Relaxed structures from a DFT study of these cases:
- F in place of one Si atom in the top plane of the Si-terminated PtSi(011) surface; axes b < a < c
- F in place of one Si atom 1.9 Å below the Si-terminated PtSi(011) surface; axes b < a < c
- F in place of one Si atom 3.1 Å below the Si-terminated PtSi(011) surface; axes b < a < c
- F in place of one Si atom 5.1 Å below the Si-terminated PtSi(011) surface; axes b < a < c

They can include metastable forms, forms that only their symmetry keeps from distorting, and reference structures, such as a clean host or a free molecule. Many lattices were held, and may come from another functional. Learned potentials proposed many of the starting structures, and made any amorphous part.

A slab (1 F, 32 Pt and 31 Si atoms), relaxed in rev-vdW-DF2 with the first 20 atoms held:
64
Lattice="8.9815 0 0 -1.863 8.7861 0 0 0 24.9" pbc="T T F"
Si 0.197 2.176 5.5
Si 5.962 3.749 5.5
Si 3.756 6.569 5.5
Si 0.54 8.143 5.5
Pt 2.426 1.629 6.359
Pt 6.959 1.682 6.359
Pt 5.985 6.022 6.359
Pt 1.537 6.075 6.359
Pt -0.69 4.241 6.709
Pt 3.758 4.189 6.709
Pt -1.664 8.582 6.709
Pt 2.869 8.634 6.709
Si 4.755 2.121 7.567
Si 1.539 3.695 7.567
Si -0.667 6.514 7.567
Si 5.098 8.088 7.567
Si 1.659 0.991 8.597
Si 7.425 2.565 8.597
Si 5.218 5.384 8.597
Si 2.002 6.958 8.597
Pt 3.853 0.464 9.528
Pt 8.397 0.517 9.526
Pt 2.971 4.904 9.501
Pt 7.421 4.866 9.516
Pt 5.193 3.041 9.779
Pt 0.726 3.068 9.803
Pt -0.234 7.438 9.799
Pt 4.286 7.463 9.786
Si 6.174 0.962 10.626
Si 0.745 5.347 10.616
Si 2.969 2.553 10.651
Si 6.533 6.964 10.662
Si 6.63 4.252 11.734
Si 3.42 5.836 11.718
Si 1.167 8.63 11.747
Si -0.144 1.399 11.765
Pt -0.15 3.698 12.622
Pt 4.394 3.76 12.551
Pt 3.41 8.121 12.558
Pt -1.03 8.147 12.689
Pt 2.142 1.906 12.828
Pt 6.618 1.887 12.812
Pt 1.198 6.255 12.784
Pt 5.724 6.319 12.866
Si 4.395 1.469 13.71
Si 2.131 4.172 13.703
Si -1.019 5.835 13.776
Si 5.67 8.564 13.781
Si 4.8 4.799 14.827
Si 7.938 3.224 14.904
Si 2.609 7.589 14.863
Si 1.117 0.27 15.198
Pt 0.381 6.999 15.497
Pt 1.26 2.719 15.602
Pt 5.634 2.658 15.566
Pt 4.783 7.188 15.646
Pt 3.456 0.87 15.801
Pt 7.905 0.975 15.753
Pt 2.594 5.253 15.76
Pt 7.091 5.235 15.862
Si 5.746 0.402 16.741
Si 3.507 3.179 16.734
Si 0.354 4.856 16.667
F 6.042 6.216 17.444

A slab (1 F, 32 Pt and 31 Si atoms), relaxed in rev-vdW-DF2 with the first 20 atoms held:
64
Lattice="8.9815 0 0 -1.863 8.7861 0 0 0 24.9" pbc="T T F"
Si 0.197 2.176 5.5
Si 5.962 3.749 5.5
Si 3.756 6.569 5.5
Si 0.54 8.143 5.5
Pt 2.426 1.629 6.359
Pt 6.959 1.682 6.359
Pt 5.985 6.022 6.359
Pt 1.537 6.075 6.359
Pt -0.69 4.241 6.709
Pt 3.758 4.189 6.709
Pt -1.664 8.582 6.709
Pt 2.869 8.634 6.709
Si 4.755 2.121 7.567
Si 1.539 3.695 7.567
Si -0.667 6.514 7.567
Si 5.098 8.088 7.567
Si 1.659 0.991 8.597
Si 7.425 2.565 8.597
Si 5.218 5.384 8.597
Si 2.002 6.958 8.597
Pt 3.857 0.465 9.515
Pt 8.396 0.519 9.505
Pt 2.976 4.911 9.509
Pt 7.427 4.859 9.506
Pt 5.195 3.042 9.792
Pt 0.728 3.068 9.801
Pt -0.227 7.44 9.796
Pt 4.283 7.475 9.804
Si 6.158 0.952 10.637
Si 2.972 2.556 10.637
Si 0.74 5.343 10.611
Si 6.534 6.954 10.625
Si -0.144 1.425 11.74
Si 6.627 4.24 11.727
Si 3.426 5.837 11.73
Si 1.224 8.642 11.753
Pt 4.401 3.765 12.6
Pt -1.007 8.159 12.628
Pt -0.162 3.712 12.652
Pt 3.425 8.11 12.69
Pt 2.143 1.923 12.807
Pt 6.624 1.887 12.817
Pt 1.198 6.267 12.768
Pt 5.733 6.311 12.798
Si 4.387 1.48 13.714
Si 2.122 4.174 13.711
Si -1.017 5.876 13.726
Si 5.747 8.577 13.725
Si 7.913 3.149 14.94
Si 4.748 4.72 14.903
Si 2.528 7.502 14.938
Si 1.109 0.217 15.117
Pt 0.313 6.938 15.533
Pt 4.791 7.105 15.464
Pt 1.233 2.652 15.592
Pt 5.615 2.579 15.669
Pt 7.002 5.213 15.745
Pt 3.418 0.822 15.778
Pt 7.926 0.9 15.76
Pt 2.527 5.182 15.812
Si 5.759 0.273 16.629
Si 3.446 3.102 16.742
Si 0.227 4.776 16.677
F 5.535 0.062 18.22

A slab (1 F, 32 Pt and 31 Si atoms), relaxed in rev-vdW-DF2 with the first 20 atoms held:
64
Lattice="8.9815 0 0 -1.863 8.7861 0 0 0 24.9" pbc="T T F"
Si 0.197 2.176 5.5
Si 5.962 3.749 5.5
Si 3.756 6.569 5.5
Si 0.54 8.143 5.5
Pt 2.426 1.629 6.359
Pt 6.959 1.682 6.359
Pt 5.985 6.022 6.359
Pt 1.537 6.075 6.359
Pt -0.69 4.241 6.709
Pt 3.758 4.189 6.709
Pt -1.664 8.582 6.709
Pt 2.869 8.634 6.709
Si 4.755 2.121 7.567
Si 1.539 3.695 7.567
Si -0.667 6.514 7.567
Si 5.098 8.088 7.567
Si 1.659 0.991 8.597
Si 7.425 2.565 8.597
Si 5.218 5.384 8.597
Si 2.002 6.958 8.597
Pt 3.865 0.469 9.522
Pt 8.39 0.52 9.513
Pt 2.982 4.912 9.533
Pt 7.407 4.863 9.547
Pt -0.218 7.434 9.749
Pt 5.196 3.044 9.806
Pt 0.714 3.081 9.789
Pt 4.295 7.466 9.795
Si 6.17 0.96 10.646
Si 2.973 2.584 10.603
Si 0.744 5.353 10.634
Si 6.537 6.965 10.659
Si 1.155 8.614 11.74
Si -0.141 1.411 11.76
Si 6.597 4.225 11.767
Si 3.403 5.808 11.764
Pt -1.117 8.051 12.502
Pt -0.142 3.694 12.642
Pt 3.428 8.111 12.581
Pt 2.184 1.937 12.69
Pt 4.374 3.785 12.733
Pt 6.601 1.891 12.837
Pt 1.185 6.296 12.825
Pt 5.685 6.292 12.856
Si 4.369 1.411 13.736
Si -1.008 5.87 13.739
Si 5.743 8.605 13.747
Si 2.038 4.146 13.794
F 1.5 0.982 14.656
Si 2.573 7.496 14.843
Si 7.938 3.193 14.919
Si 4.773 4.809 14.963
Pt 5.616 2.657 15.555
Pt 0.316 6.985 15.635
Pt 4.83 7.129 15.666
Pt 7.017 5.305 15.828
Pt 3.558 0.689 15.886
Pt 7.864 0.918 15.869
Pt 2.561 5.214 15.853
Pt 1.028 2.868 16.042
Si 7.193 7.746 16.365
Si 3.461 3.07 16.679
Si 5.705 0.365 16.82
Si 0.246 4.889 16.898

A slab (1 F, 32 Pt and 31 Si atoms), relaxed in rev-vdW-DF2 with the first 20 atoms held:
64
Lattice="8.9815 0 0 -1.863 8.7861 0 0 0 24.9" pbc="T T F"
Si 0.197 2.176 5.5
Si 5.962 3.749 5.5
Si 3.756 6.569 5.5
Si 0.54 8.143 5.5
Pt 2.426 1.629 6.359
Pt 6.959 1.682 6.359
Pt 5.985 6.022 6.359
Pt 1.537 6.075 6.359
Pt -0.69 4.241 6.709
Pt 3.758 4.189 6.709
Pt -1.664 8.582 6.709
Pt 2.869 8.634 6.709
Si 4.755 2.121 7.567
Si 1.539 3.695 7.567
Si -0.667 6.514 7.567
Si 5.098 8.088 7.567
Si 1.659 0.991 8.597
Si 7.425 2.565 8.597
Si 5.218 5.384 8.597
Si 2.002 6.958 8.597
Pt 3.853 0.471 9.546
Pt 8.395 0.524 9.516
Pt 2.973 4.907 9.505
Pt 7.421 4.86 9.527
Pt -0.216 7.439 9.743
Pt 5.19 3.037 9.786
Pt 0.725 3.068 9.815
Pt 4.285 7.471 9.793
Si 6.162 0.954 10.643
Si 0.742 5.354 10.613
Si 6.54 6.967 10.63
Si 2.967 2.564 10.662
Si 6.602 4.247 11.741
Si 3.405 5.84 11.731
Si -0.158 1.427 11.766
Si 1.186 8.644 11.773
Pt -1.06 8.105 12.512
Pt 4.369 3.757 12.597
Pt 3.412 8.129 12.645
Pt -0.192 3.711 12.676
Pt 2.101 1.917 12.814
Pt 6.6 1.874 12.817
Pt 1.189 6.27 12.784
Pt 5.692 6.318 12.803
Si 4.334 1.459 13.717
Si 2.085 4.151 13.725
Si -1.036 5.921 13.711
Si 5.818 8.6 13.736
Si 4.72 4.821 14.867
Si 2.468 7.597 14.896
Si 7.939 3.22 14.963
Pt 4.738 7.189 15.449
Pt 5.587 2.663 15.525
Pt 0.225 7.074 15.485
Pt 6.978 5.29 15.731
Pt 3.368 0.885 15.841
Pt 7.886 0.963 15.752
Pt 1.191 2.699 15.757
Pt 2.483 5.258 15.761
Si 1.044 0.224 16.423
Si 5.699 0.369 16.611
Si 3.457 3.205 16.73
Si 0.212 4.917 16.675
F 0.948 0.088 18.051

A slab (1 F, 32 Pt and 31 Si atoms), relaxed in rev-vdW-DF2 with the first 20 atoms held:
64
Lattice="8.9815 0 0 -1.863 8.7861 0 0 0 24.9" pbc="T T F"
Si 0.197 2.176 5.5
Si 5.962 3.749 5.5
Si 3.756 6.569 5.5
Si 0.54 8.143 5.5
Pt 2.426 1.629 6.359
Pt 6.959 1.682 6.359
Pt 5.985 6.022 6.359
Pt 1.537 6.075 6.359
Pt -0.69 4.241 6.709
Pt 3.758 4.189 6.709
Pt -1.664 8.582 6.709
Pt 2.869 8.634 6.709
Si 4.755 2.121 7.567
Si 1.539 3.695 7.567
Si -0.667 6.514 7.567
Si 5.098 8.088 7.567
Si 1.659 0.991 8.597
Si 7.425 2.565 8.597
Si 5.218 5.384 8.597
Si 2.002 6.958 8.597
Pt 2.949 4.904 9.446
Pt 3.855 0.465 9.533
Pt 8.397 0.516 9.496
Pt 7.413 4.856 9.496
Pt 5.185 3.022 9.813
Pt 0.728 3.065 9.827
Pt -0.212 7.437 9.78
Pt 4.302 7.452 9.797
Si 0.736 5.347 10.628
Si 6.154 0.93 10.668
Si 2.974 2.557 10.713
Si 6.546 6.936 10.667
Si -0.097 1.466 11.706
Si 6.575 4.214 11.707
Si 3.391 5.876 11.652
Si 1.243 8.735 11.823
Pt 4.234 3.911 12.52
Pt -1.041 8.118 12.547
Pt -0.188 3.808 12.647
Pt 3.436 8.046 12.574
Pt 6.831 1.789 12.77
Pt 2.009 1.878 12.845
Pt 1.206 6.299 12.783
Pt 5.77 6.266 12.891
F 4.697 1.953 13.523
Si 2.111 4.185 13.705
Si 5.68 8.526 13.723
Si -0.981 5.887 13.765
Si 2.571 7.678 14.83
Si 1.27 0.431 14.856
Si 7.953 3.205 14.943
Si 4.814 4.77 14.89
Pt 1.299 2.758 15.598
Pt 0.315 7.097 15.573
Pt 4.852 7.128 15.663
Pt 3.5 0.938 15.842
Pt 7.98 0.912 15.756
Pt 2.543 5.352 15.753
Pt 5.753 2.756 15.95
Pt 7.057 5.323 15.864
Si 5.714 0.398 16.553
Si 3.497 3.261 16.642
Si 0.328 4.809 16.739
Si 7.113 7.639 16.757

A slab (1 F, 32 Pt and 31 Si atoms), relaxed in rev-vdW-DF2 with the first 20 atoms held:
64
Lattice="8.9815 0 0 -1.863 8.7861 0 0 0 24.9" pbc="T T F"
Si 0.197 2.176 5.5
Si 5.962 3.749 5.5
Si 3.756 6.569 5.5
Si 0.54 8.143 5.5
Pt 2.426 1.629 6.359
Pt 6.959 1.682 6.359
Pt 5.985 6.022 6.359
Pt 1.537 6.075 6.359
Pt -0.69 4.241 6.709
Pt 3.758 4.189 6.709
Pt -1.664 8.582 6.709
Pt 2.869 8.634 6.709
Si 4.755 2.121 7.567
Si 1.539 3.695 7.567
Si -0.667 6.514 7.567
Si 5.098 8.088 7.567
Si 1.659 0.991 8.597
Si 7.425 2.565 8.597
Si 5.218 5.384 8.597
Si 2.002 6.958 8.597
Pt 8.386 0.529 9.515
Pt 2.958 4.891 9.456
Pt 7.407 4.851 9.486
Pt 3.852 0.456 9.634
Pt -0.23 7.449 9.74
Pt 5.19 3 9.787
Pt 0.723 3.079 9.804
Pt 4.316 7.446 9.781
Si 0.744 5.382 10.617
Si 6.128 0.912 10.724
Si 2.968 2.571 10.727
Si 6.555 6.942 10.65
Si -0.225 1.472 11.711
Si 6.607 4.239 11.705
Si 3.429 5.771 11.654
Si 1.32 8.736 11.923
Pt 4.37 3.813 12.517
Pt -0.186 3.88 12.563
Pt 3.617 7.885 12.574
Pt -0.972 8.18 12.578
Pt 6.694 1.874 12.834
Pt 1.8 2.021 12.785
Pt 1.27 6.331 12.791
Pt 5.887 6.283 12.879
F 3.923 0.996 13.129
Si 2.202 4.198 13.671
Si -0.914 5.897 13.743
Si 5.703 8.579 13.692
Si 4.865 4.717 14.803
Si 1.293 0.374 14.87
Si 8.019 3.167 14.861
Si 2.635 7.553 14.853
Pt 5.767 2.622 15.628
Pt 1.333 2.692 15.59
Pt 0.359 7.027 15.609
Pt 4.924 7.051 15.631
Pt 8.023 0.858 15.761
Pt 2.601 5.261 15.769
Pt 7.099 5.256 15.81
Pt 3.527 0.829 15.867
Si 5.766 0.322 16.531
Si 3.581 3.151 16.539
Si 0.357 4.732 16.701
Si 7.147 7.574 16.758

A slab (1 F, 32 Pt and 31 Si atoms), relaxed in rev-vdW-DF2 with the first 20 atoms held:
64
Lattice="8.9815 0 0 -1.863 8.7861 0 0 0 24.9" pbc="T T F"
Si 0.197 2.176 5.5
Si 5.962 3.749 5.5
Si 3.756 6.569 5.5
Si 0.54 8.143 5.5
Pt 2.426 1.629 6.359
Pt 6.959 1.682 6.359
Pt 5.985 6.022 6.359
Pt 1.537 6.075 6.359
Pt -0.69 4.241 6.709
Pt 3.758 4.189 6.709
Pt -1.664 8.582 6.709
Pt 2.869 8.634 6.709
Si 4.755 2.121 7.567
Si 1.539 3.695 7.567
Si -0.667 6.514 7.567
Si 5.098 8.088 7.567
Si 1.659 0.991 8.597
Si 7.425 2.565 8.597
Si 5.218 5.384 8.597
Si 2.002 6.958 8.597
Pt 3.914 0.569 9.416
Pt 2.966 4.897 9.51
Pt 7.407 4.863 9.509
Pt 8.402 0.527 9.559
Pt -0.203 7.427 9.642
Pt 0.725 3.1 9.796
Pt 5.19 3.064 9.816
Pt 4.257 7.478 9.777
Si 6.55 6.998 10.601
Si 6.124 0.955 10.655
Si 2.955 2.467 10.653
Si 0.753 5.39 10.659
Si 6.547 4.26 11.698
Si 3.393 5.903 11.701
F 0.764 8.263 11.659
Si -0.162 1.48 11.759
Pt -0.221 3.784 12.563
Pt 4.325 3.828 12.634
Pt 3.467 8.198 12.588
Pt 5.718 6.322 12.749
Pt 6.576 1.949 12.832
Pt 2.117 2.022 12.84
Pt 1.294 6.229 12.898
Pt -1.235 8.331 12.913
Si 4.305 1.418 13.623
Si -1.04 5.896 13.698
Si 2.055 4.183 13.76
Si 5.573 8.603 13.778
Si 2.484 7.616 14.819
Si 7.916 3.216 14.891
Si 4.704 4.804 14.889
Si 1.142 0.473 15.048
Pt 0.21 7.065 15.535
Pt 5.621 2.662 15.566
Pt 4.763 7.136 15.613
Pt 1.213 2.783 15.694
Pt 3.41 0.927 15.793
Pt 2.46 5.323 15.812
Pt 6.944 5.305 15.778
Pt 7.846 0.933 15.859
Si 3.482 3.235 16.738
Si 5.608 0.377 16.765
Si 0.197 4.838 16.784
Si 6.995 7.589 16.755
